Relaxed structures: amorphous La36Hf34Mg30 oxide

A learned potential made each cell by melting and quenching, and DFT then relaxed it at 0 K.

A cell of the glass, with its volume free (Hf13La14Mg12O59), relaxed in r2SCAN+rVV10:
98
Lattice="11.0841 0 0 0 11.0841 0 0 0 11.0841" pbc="T T T"
Hf 10.386 7.267 0.048
Mg 11.057 1.279 0.236
Hf 9.546 4.103 0.181
O 3.599 5.663 0.343
La 4.348 0.729 0.669
O 0.277 3.116 0.655
Hf 5.044 4.227 0.726
O 3.173 8.78 0.703
O 6.038 7.791 0.754
O 8.72 8.281 0.821
Mg 7.758 1.222 0.997
O 7.202 4.688 0.963
O 10.949 5.61 1.027
O 0.49 8.332 1.313
O 0.907 11.004 1.334
O 3.558 2.921 1.401
O 6.683 10.499 1.513
O 9.605 1.055 1.632
O 9.296 3.86 2.313
La 10.069 10.057 2.281
Mg 0.266 4.016 2.423
La 2.241 7.184 2.37
O 6.849 2.246 2.586
O 5.221 4.658 2.766
La 7.04 8.296 2.804
Hf 7.386 4.213 2.942
O 1.808 4.979 3.043
Mg 3.396 3.881 3.098
Mg 9.508 2.096 3.308
O 4.464 0.328 3.52
O 2.209 9.315 3.503
O 7.348 6.135 3.682
O 0.286 2.521 3.78
O 8.398 0.592 4.018
La 1.764 0.876 3.991
Hf 6.34 0.906 4.118
O 5.388 8.349 4.319
Mg 3.944 9.638 4.336
O 0.148 7.207 4.429
O 0.017 10.409 4.406
O 3.083 6.98 4.658
O 8.371 8.697 4.795
O 8.239 3.85 4.863
La 5.102 5.936 4.91
O 3.499 4.068 5.032
Hf 1.183 8.804 5.194
La 1.533 5.385 5.417
La 9.121 6.413 5.363
O 6.021 2.278 5.452
Mg 6.477 8.801 5.838
O 6.551 10.777 5.82
La 9.212 10.629 5.875
O 2.853 9.735 6.017
O 1.852 1.615 6.236
Hf 7.52 3.106 6.579
O 10.559 4.918 6.624
O 5.829 4.462 6.747
O 7.133 7.107 6.675
O 1.628 7.365 6.785
O 9.102 1.766 7.008
La 3.959 2.916 6.955
O 0.212 9.64 6.954
Mg 3.483 8.16 7.124
La 0.14 2.849 7.445
O 5.241 9.081 7.399
O 9.714 7.334 7.744
O 4.216 0.793 7.783
O 4.394 6.531 7.827
Hf 5.882 10.87 7.884
La 2.078 11.066 7.965
O 7.934 4.49 8.091
Hf 6.262 5.915 8.093
Mg 8.1 8.28 8.074
O 8.035 10.25 8.108
O 6.873 1.794 8.27
O 2.205 3.662 8.295
Hf 0.477 8.05 8.277
Mg 9.739 5.452 8.476
O 2.386 8.821 9.003
Hf 8.777 0.963 9.057
O 10.757 1.059 9.236
O 6.927 7.643 9.443
O 10.565 3.973 9.452
Mg 6.855 3.282 9.633
O 0.565 6.509 9.624
O 5.844 5.083 9.932
O 5.593 10.309 9.92
O 10.951 9.049 10.003
La 4.312 7.637 10.14
O 2.519 0.255 10.35
La 1.657 4.482 10.397
O 8.991 5.894 10.366
O 8.453 2.495 10.507
O 8.426 10.913 10.655
O 5.62 2.465 10.921
Hf 7.106 9.438 10.896
Mg 7.216 6.375 10.993
Hf 1.584 9.671 11.047

A cell of the glass, with its volume free (Hf14La14Mg12O61), relaxed in r2SCAN+rVV10:
101
Lattice="11.0893 0 0 0 11.0893 0 0 0 11.0893" pbc="T T T"
O 0.106 7.744 0.238
Mg 8.736 4.16 0.312
O 7.101 10.939 0.4
O 3.05 7.331 0.492
O 4.913 1.465 0.702
O 10.041 5.531 0.92
O 1.914 3.649 1.039
O 8.576 8.207 1.031
O 4.965 9.133 1.091
La 2.513 1.278 1.202
Hf 2.29 5.688 1.219
O 9.879 2.576 1.256
Mg 6.689 7.89 1.62
Mg 8.719 10.121 1.645
La 5.342 3.718 1.732
O 1.082 10.489 1.701
Hf 10.227 7.325 1.929
Hf 5.702 10.955 1.89
O 7.627 4.042 1.991
La 2.727 8.82 2.231
O 3.898 5.47 2.38
Mg 8.406 2.131 2.531
O 1.165 6.646 2.502
La 11.031 3.959 2.643
O 9.347 0.394 2.908
O 6.938 9.581 2.888
O 3.886 10.939 2.911
O 6.629 1.329 3.132
O 3.869 2.61 3.239
O 7.06 6.765 3.219
O 10.053 8.943 3.293
O 1.091 1.655 3.388
O 9.781 6.053 3.551
Hf 0.136 10.876 3.55
Hf 7.902 4.997 3.819
O 9.206 3.29 3.989
O 4.099 8.376 4.009
Mg 6.089 8.155 4.24
O 6.091 4.367 4.446
O 1.525 4.334 4.467
O 1.707 9.755 4.464
Hf 2.531 2.586 4.592
Mg 9.099 7.611 4.588
La 3.8 5.768 4.805
La 8.089 10.617 4.785
Hf 3.724 10.27 4.89
La 5.739 2.206 5.182
O 10.484 0.28 5.389
Mg 9.683 2.097 5.441
O 5.721 10.372 5.475
O 3.102 0.956 5.632
O 7.617 8.413 5.564
O 8.467 5.482 5.797
O 3.844 3.56 5.944
La 10.994 5.405 5.953
O 5.354 7.184 5.952
O 7.875 1.614 6.051
O 10.288 7.785 6.102
Mg 6.788 6.033 6.548
O 2.187 6.46 6.517
La 1.183 8.711 6.6
O 10.582 3.242 6.704
O 3.695 9.444 6.787
Hf 5.88 8.877 7.023
Mg 8.801 8.15 7.332
O 7.689 9.898 7.66
Mg 7.82 0.702 7.789
O 6.399 4.633 7.825
La 0.908 1.748 7.873
O 7.006 7.372 8.081
O 1.302 10.517 8.116
La 8.588 3.573 8.212
O 0.172 6.074 8.199
La 4.48 3.226 8.418
O 9.572 1.312 8.544
O 6.281 1.65 8.494
O 3.256 1.277 8.581
O 2.246 3.98 8.596
Hf 2.27 6.122 8.566
Hf 3.306 10.444 8.585
O 2.364 8.174 8.925
O 5.195 9.45 8.921
O 4.294 6.392 9.129
O 9.73 8.114 9.142
Hf 6.304 5.816 9.527
O 10.325 3.825 9.813
O 8.332 5.541 9.856
Hf 10.374 6.277 10.002
La 7.769 9.126 9.991
O 0.829 1.584 10.311
Mg 1.133 3.689 10.265
La 0.561 9.677 10.315
Mg 6.428 1.465 10.449
O 1.361 5.665 10.416
Hf 4.278 8.23 10.372
O 8.031 2.552 10.463
O 5.507 4.243 10.501
Hf 9.856 1.593 10.579
O 3.03 10.1 10.565
O 6.164 7.387 10.824
O 9.671 10.724 10.999

A cell of the glass, with its volume free (Hf13La14Mg12O59), relaxed in r2SCAN+rVV10:
98
Lattice="11.0767 0 0 0 11.0767 0 0 0 11.0767" pbc="T T T"
La 5.459 0.894 0.004
Hf 8.15 3.639 0.062
O 0.701 3.229 0.181
O 0.269 8.141 0.221
Hf 10.6 1.555 0.322
Hf 5.469 5.846 0.334
La 3.004 3.382 0.415
Mg 9.567 7.052 0.35
O 3.574 9.771 0.351
Mg 8.305 10.048 0.427
Hf 2.261 7.953 0.552
O 4.209 7.245 1.035
O 7.013 2.401 1.086
O 1.753 5.908 1.128
O 0.833 0.43 1.244
O 9.177 0.42 1.334
Hf 0.072 4.75 1.397
O 3.785 1.614 1.615
O 9.529 3.015 1.572
O 8.733 8.507 1.58
Mg 2.688 11.005 1.6
O 4.752 4.511 1.7
O 6.911 6.138 1.807
O 9.779 5.962 2.237
O 1.793 9.043 2.239
La 5.566 9.273 2.263
La 10.649 9.81 2.502
O 6.528 0.308 2.704
Hf 8.138 1.669 2.785
La 3.271 5.745 3.13
Hf 8.305 7.117 3.1
O 0.673 4.247 3.228
Mg 6.351 4.809 3.316
O 3.718 10.566 3.288
O 4.228 7.981 3.673
La 4.696 1.622 3.846
O 6.68 2.914 3.777
O 9.153 0.142 4.025
Mg 9.835 4.624 4.002
O 7.09 8.461 4.11
Hf 2.618 9.058 4.107
O 9.859 7.862 4.195
O 9.21 2.771 4.313
O 1.907 7.061 4.412
O 8.076 5.546 4.465
O 3.42 3.669 4.625
O 5.194 5.753 4.619
O 0.919 1.193 4.911
O 0.704 9.427 4.944
Mg 10.089 1.343 5.297
La 1.359 3.38 5.442
Hf 0.355 7.292 5.628
La 8.8 9.566 5.571
La 5.365 7.837 5.706
O 10.648 5.395 5.779
Mg 4.227 4.9 6.043
O 3.168 9.742 5.96
O 5.508 1.451 6.15
La 7.45 3.072 6.071
Mg 8.732 6.25 6.32
Hf 1.412 10.91 6.362
O 9.885 7.898 6.894
O 10.466 10.953 6.872
O 9.547 2.366 7.069
O 7.13 7.205 7.095
O 2.176 1.502 7.247
O 5.669 4.198 7.179
O 2.64 4.436 7.234
O 1.686 7.452 7.192
O 4.449 6.503 7.415
O 7.823 10.807 7.361
Mg 5.912 0.107 7.533
O 8.22 4.902 7.686
Mg 3.127 8.916 7.814
La 4.187 2.534 7.95
O 5.039 9.503 8.205
Hf 6.367 5.692 8.323
O 1.642 10.106 8.273
Hf 9.401 0.759 8.392
Hf 2.703 5.99 8.543
La 10.287 4.311 8.641
La 0.053 8.334 8.948
La 7.491 8.807 8.907
O 5.985 1.411 8.985
Mg 1.873 0.737 9.13
O 0.816 5.797 9.15
O 0.05 1.166 9.474
O 9.059 7.442 9.618
O 2.849 7.85 9.633
O 5.901 7.134 9.803
O 9.167 10.331 9.756
O 8.97 2.386 9.88
O 3.945 5.006 9.922
O 3.326 1.709 9.956
Mg 4.7 8.76 10.117
O 6.714 4.67 10.152
O 9.66 5.036 10.891
O 6.422 9.733 11.017

A cell of the glass, with its volume free (Hf13La14Mg11O58), relaxed in r2SCAN+rVV10:
96
Lattice="11.1744 0 0 0 11.1744 0 0 0 11.1744" pbc="T T T"
Hf 4.033 7.362 0.157
O 1.963 7.965 0.423
Mg 4.123 10.428 0.54
O 1.45 4.536 0.664
La 10.949 6.913 0.754
O 2.231 10.793 0.843
O 4.624 1.071 0.857
O 9.294 5.159 0.857
La 0.627 2.065 1.006
Hf 7.319 5.919 1.026
O 8.497 7.642 0.96
La 6.559 2.441 1.22
O 8.771 1.575 1.34
O 11.136 9.264 1.515
Mg 9.527 10.661 1.515
O 4.039 6.111 1.672
O 4.086 8.906 1.752
Mg 2.03 9.075 2.208
O 7.04 4.516 2.487
Mg 9.651 4.793 2.748
O 6.513 7.203 2.81
O 10.792 0.691 2.855
O 2.161 2.499 2.884
La 2.239 5.05 2.873
O 0.091 5.981 2.882
Mg 8.311 8.034 2.893
La 3.844 0.812 3.148
O 6.012 1.459 3.196
Hf 4.499 7.55 3.205
O 8.985 9.783 3.298
Mg 9.155 1.696 3.365
O 2.469 7.481 3.551
O 10.151 3.339 3.898
O 8.744 6.216 3.861
O 1.755 10.268 3.851
Hf 10.854 10.203 4.071
Hf 6.724 5.593 4.229
O 4.695 5.834 4.41
O 4.625 9.012 4.499
Mg 10.558 6.631 4.592
La 0.987 2.136 4.933
Mg 6.404 1.917 5.025
O 11.058 8.434 5.122
O 8.374 1.64 5.212
O 4.059 2.072 5.199
O 6.587 3.921 5.309
O 1.82 4.578 5.347
La 2.34 8.679 5.535
O 10.795 0.17 5.669
O 7.012 6.81 5.927
La 8.944 3.756 6.035
La 6.368 9.405 5.955
O 6.003 0.417 6.231
La 4.138 4.259 6.244
O 10.273 5.882 6.428
Mg 8.998 0.292 6.532
O 2.132 1.169 6.838
O 8.531 9.581 6.839
O 3.912 10.027 6.788
Hf 4.168 0.955 6.959
O 11.015 3.291 7.056
Hf 0.922 5.114 7.12
O 1.517 7.113 7.222
La 10.102 8.122 7.479
O 5.023 2.588 7.781
Hf 6.757 6.472 7.822
O 2.448 4.107 8.026
O 7.707 4.483 8.053
O 5.226 5.289 8.126
O 5.788 8.308 8.096
O 9.415 0.891 8.329
La 0.568 1.548 8.477
Hf 4.074 9.534 8.705
O 8.381 7.06 8.875
O 4.159 0.295 9.03
Hf 6.05 3.657 9.156
Mg 1.559 7.328 9.21
O 2.195 9.298 9.209
O 0.544 5.468 9.265
La 9.416 4.705 9.694
O 10.989 8.307 9.794
O 3.175 6.349 9.855
O 7.118 2.027 9.955
Hf 2.465 4.416 10.053
Hf 8.907 1.132 10.238
O 1.984 2.332 10.226
O 10.24 2.709 10.269
La 7.344 8.749 10.28
Mg 3.83 1.712 10.358
O 4.386 3.608 10.376
O 4.896 9.186 10.499
O 10.941 0.224 10.683
O 7.079 4.545 10.754
Hf 0.902 9.76 10.872
O 6.022 6.944 11.039
O 8.365 10.542 11.066

A cell of the glass, with its volume free (Hf13La14Mg12O59), relaxed in r2SCAN+rVV10:
98
Lattice="11.187 0 0 0 11.187 0 0 0 11.187" pbc="T T T"
Hf 4.365 9.737 0
O 2.41 10.214 0.028
O 7.013 3.213 0.096
Mg 10.656 3.638 0.225
O 4.935 0.523 0.427
O 0.047 7.558 0.353
O 2.888 6.336 0.77
O 9.172 10.38 0.792
O 1.26 3.42 0.916
O 5.469 5.435 0.879
Hf 7.565 5.029 0.996
Mg 9.553 1.097 1.107
O 7.8 7.101 1.113
La 4.95 2.817 1.31
O 9.563 4.777 1.344
La 0.399 9.578 1.332
La 0.822 5.983 1.724
O 2.968 1.487 1.919
O 4.734 9.021 1.856
O 0.066 1.003 2.185
La 7.389 9.107 2.279
La 4.39 6.72 2.61
Hf 1.438 2.499 2.733
O 8.536 1.545 2.779
O 7.386 4.364 3.072
O 0.307 4.142 3.238
O 1.922 9.953 3.157
O 0.059 7.998 3.27
La 4.061 10.868 3.316
Mg 9.557 4.432 3.375
O 5.462 1.897 3.536
O 2.265 6.634 3.499
O 3.128 3.689 3.607
O 6.489 7.223 3.771
O 8.858 9.897 4.12
Hf 7.394 2.478 4.152
O 6.156 9.924 4.205
La 10.19 0.701 4.318
Hf 1.779 8.42 4.435
O 0.998 1.856 4.63
O 3.765 8.832 4.695
Mg 6.654 5.41 4.862
O 10.032 5.696 4.863
Hf 4.355 2.968 5.01
O 9.15 3.248 4.958
La 1.405 4.991 5.073
O 4.756 6.08 5.216
La 9.803 7.945 5.241
Hf 5.526 8.146 5.347
O 6.144 3.565 5.435
O 7.789 1.109 5.674
Hf 7.546 10.297 5.704
O 3.868 1.17 5.757
O 0.509 9.275 5.758
O 7.518 8.235 6.055
O 2.164 6.869 6.226
Hf 9.452 4.623 6.542
O 3.287 3.943 6.58
O 7.547 5.331 6.714
La 1.592 1.93 6.807
O 5.74 10.084 6.801
O 9.195 10.321 6.894
O 0.232 4.109 7.006
Hf 3.825 6.05 7.102
O 5.1 7.556 7.295
Hf 4.382 0.209 7.528
Mg 8.82 1.065 7.538
O 9.732 6.583 7.521
Mg 7.76 7.054 7.574
O 10.834 1.102 7.706
O 8.902 3.073 7.884
La 0.245 10.015 7.913
O 2.454 11.164 7.895
O 5.031 1.858 8.505
O 4.996 5.019 8.567
Mg 5.683 8.82 8.574
Mg 3.747 3.419 8.688
Mg 1.121 4.761 8.657
Mg 10.571 2.711 8.916
O 1.805 2.882 8.941
La 6.945 3.803 8.878
O 2.65 5.868 8.902
O 7.571 8.298 9.103
O 7.783 0.494 9.234
O 4.849 10.414 9.269
O 10.174 9.26 9.622
O 10.758 4.638 9.771
La 9.813 6.787 9.946
Mg 5.978 0.757 9.986
O 7.644 5.657 10.12
Hf 8.385 10.01 10.126
O 4.812 7.751 10.249
Hf 4.005 5.757 10.472
O 10.526 1.838 10.709
O 3.838 3.658 10.653
Mg 6.709 7.452 10.716
La 1.976 1.529 10.861
O 6.681 9.564 11.171

A cell of the glass, with its volume free (Hf14La14Mg12O61), relaxed in r2SCAN+rVV10:
101
Lattice="11.3043 0 0 0 11.3043 0 0 0 11.3043" pbc="T T T"
O 10.687 7.701 0.052
O 8.485 1.738 0.258
La 9.294 10.607 0.252
O 7.038 5.469 0.4
O 0.273 10.832 0.412
Hf 0.971 8.969 0.485
O 6.319 2.951 0.718
Mg 6.599 0.99 0.766
O 3.56 2.968 0.78
Hf 2.552 4.756 0.832
O 1.943 6.955 0.833
O 5.859 8.061 0.927
Hf 3.854 7.818 0.963
La 2.218 0.694 1.193
Hf 8.271 3.692 1.302
O 2.744 9.559 1.337
Hf 7.434 7.072 1.722
O 8.612 8.673 1.72
O 8.917 5.555 2.122
O 4.169 5.09 2.317
La 11.08 6.579 2.311
O 0.653 1.902 2.394
Hf 5.009 3.26 2.375
O 0.134 8.915 2.438
O 1.473 4.833 2.492
O 5.58 1.139 2.604
O 9.28 2.908 2.836
O 3.846 7.751 3.033
O 8.629 0.306 3.091
O 6.844 3.527 3.27
O 6.972 7.003 3.579
O 2.525 0.321 3.721
Mg 1.666 3.186 3.67
Hf 10.546 1.482 3.783
O 3.728 2.746 3.825
Hf 2.991 5.978 3.774
La 9.45 9.308 3.813
Hf 7.563 1.694 4.083
La 2.159 9.388 4.134
O 1.429 7.18 4.167
Hf 4.399 0.68 4.303
Mg 5.363 7.847 4.314
O 9.94 7.07 4.43
La 8.551 5.086 4.507
O 4.614 10.002 4.598
O 10.857 10.953 4.674
O 0.596 2.288 5.047
O 1.985 4.725 4.995
O 4.342 6.141 5.22
O 9.048 2.044 5.264
O 6.277 0.74 5.354
Mg 1.747 0.823 5.812
O 10.342 4.728 6.133
O 6.069 8.219 6.099
Mg 6.072 10.146 6.07
O 3.702 1.303 6.197
La 0.478 6.463 6.212
O 5.973 3.197 6.312
La 3.603 3.967 6.366
O 1.706 10.236 6.396
O 7.764 5.662 6.567
Mg 0.066 3.131 6.793
Mg 4.71 7.102 6.899
O 8.104 10.284 6.851
O 10.551 8.372 7.243
La 10.6 10.785 7.2
La 8.055 7.876 7.273
Hf 5.488 1.575 7.369
Mg 6.433 4.666 7.399
O 3.003 7.803 7.437
O 0.757 1.285 7.537
O 1.732 4.054 7.668
Mg 9.157 4.823 7.68
O 5.473 10.873 7.834
O 4.833 5.521 8.122
La 3.013 10.031 8.414
O 4.293 2.648 8.603
O 10.198 3.346 8.551
O 7.011 1.534 8.754
O 0.42 6.252 8.78
Hf 7.478 10.711 8.784
O 9.189 6.421 8.938
O 6.748 8.775 8.914
O 7.493 4.147 9.003
O 9.32 0.57 9.156
La 1.948 2.303 9.215
La 2.646 6.588 9.258
Hf 10.634 7.908 9.303
O 9.236 9.426 9.444
Hf 8.704 2.41 9.605
O 1.143 8.845 9.685
Mg 11.024 4.696 9.788
O 2.677 0.358 10.15
La 5.325 4.115 10.219
Mg 8.228 5.518 10.245
O 3.931 8.547 10.334
Mg 5.839 9.053 10.55
O 1.378 4.23 10.653
O 6.862 10.764 10.858
O 9.431 4.124 10.967
O 3.985 5.814 11.107
